Relaxed surfaces of NiMnCa2Nd2O8 (P21)

Miller indices refer to the conventional cell with roughly a = 5.4 Å, b = 5.4 Å, c = 11.9 Å, beta = 90.1°. A slab's termination, or an adsorbate's site, needn't be the most stable one. Unless it was free, the lattice is the bulk crystal's, which may come from another functional.

A (001) slab (4 Ca, 2 Mn, 4 Nd, 2 Ni and 16 O atoms), relaxed in r2SCAN with the first 8 atoms held:
28
Lattice="5.3383 0 0 0 5.4152 0 0 0 25.6005" pbc="T T F"
Ca 2.702 2.845 11.525
Nd 5.286 5.404 11.456
O 5.22 2.954 11.772
O 2.803 5.23 11.898
O 0.134 0.272 13.703
O 2.551 2.549 13.828
Nd 2.616 0.099 14.145
Ca 0.033 2.658 14.076
O 2.493 0.331 7.716
O 0.136 2.521 7.883
Ca 0.178 0.135 8.127
Nd 2.64 2.586 8.156
O 4.128 4.146 9.53
O 1.397 3.992 9.748
Ni 2.688 0.032 9.776
Mn 0.006 2.761 9.787
O 3.957 1.518 9.88
O 1.27 1.389 10.002
O 3.938 4.115 15.599
O 1.286 3.983 15.72
Ni 0.019 0.056 15.825
Mn 2.675 2.742 15.813
O 4.068 1.512 15.853
O 1.46 1.355 16.071
Nd 5.31 2.916 17.445
Ca 2.848 5.368 17.474
O 2.804 2.982 17.718
O 5.163 5.172 17.884

A (110) slab (12 Ca, 6 Mn, 12 Nd, 6 Ni and 48 O atoms), relaxed in r2SCAN with the first 28 atoms held:
84
Lattice="7.604 0 0 0.0311 11.9302 0 0 0 25.3455" pbc="T T F"
O 0.148 0.883 11.567
Mn 3.691 2.942 11.635
Ni 7.496 2.981 11.632
O 1.847 3.185 11.643
O 3.917 4.94 11.562
Ca 7.607 7.213 11.643
O 1.848 9.156 11.57
Ca 3.814 10.635 11.585
Nd 7.45 10.566 11.628
O 3.466 1.008 11.69
O 5.541 2.735 11.661
O 7.212 5.02 11.713
Nd 3.623 7.275 11.676
O 5.629 8.706 11.676
O 1.871 6.866 13.235
O 5.659 10.878 13.301
Nd 5.626 4.611 13.442
Nd 1.767 1.32 13.458
O 3.685 3.018 13.486
Ni 1.791 8.905 13.524
Mn 5.596 8.945 13.521
O 7.447 8.863 13.541
O 3.745 8.996 13.501
Ca 5.524 1.251 13.623
O 7.446 2.886 13.585
Ca 1.79 4.673 13.624
O 5.514 6.946 13.74
O 1.727 11.003 13.784
O 5.717 9.05 7.557
O 1.862 8.824 7.742
Ni 3.73 3.023 7.845
O 5.694 3.017 7.848
O 1.762 2.93 7.868
Mn 7.529 2.956 7.926
O 0.018 4.989 8.018
Nd 7.476 7.228 8.026
Nd 3.835 10.583 8.009
O 3.816 0.815 8.103
O 7.47 1.01 8.097
Ca 3.815 7.187 8.075
Ca 7.509 10.716 8.082
O 3.651 5.064 8.177
O 5.722 6.917 9.462
O 1.9 10.851 9.488
Ca 1.841 1.262 9.611
Nd 5.602 1.364 9.621
Nd 1.871 4.603 9.611
Ca 5.595 4.67 9.646
O 7.508 3.031 9.729
O 3.695 8.878 9.742
Ni 5.65 8.902 9.661
Mn 1.838 8.971 9.672
O 7.595 9.004 9.707
O 3.692 2.908 9.801
O 1.751 7.01 9.806
O 5.604 10.952 9.79
O 1.7 2.828 15.443
O 5.603 3.089 15.431
O 0.018 4.893 15.428
O 1.809 8.768 15.435
O 5.602 9.065 15.355
O 3.773 0.941 15.464
Mn 7.456 2.947 15.482
Ni 3.646 2.978 15.499
Nd 7.389 7.29 15.549
Nd 3.647 10.536 15.509
O 7.313 1.043 15.56
O 3.482 4.991 15.571
Ca 3.767 7.248 15.575
Ca 7.503 10.617 15.568
O 5.62 6.829 16.979
O 1.806 10.874 17.041
Ca 1.788 1.175 17.056
Nd 5.468 1.29 17.147
Nd 1.812 4.668 17.137
Ca 5.45 4.695 17.096
O 5.5 11.056 17.118
O 1.69 6.907 17.21
Mn 1.77 8.901 17.238
O 3.603 8.896 17.317
Ni 5.566 8.948 17.317
O 7.537 8.951 17.284
O 7.456 3.008 17.414
O 3.601 2.932 17.597
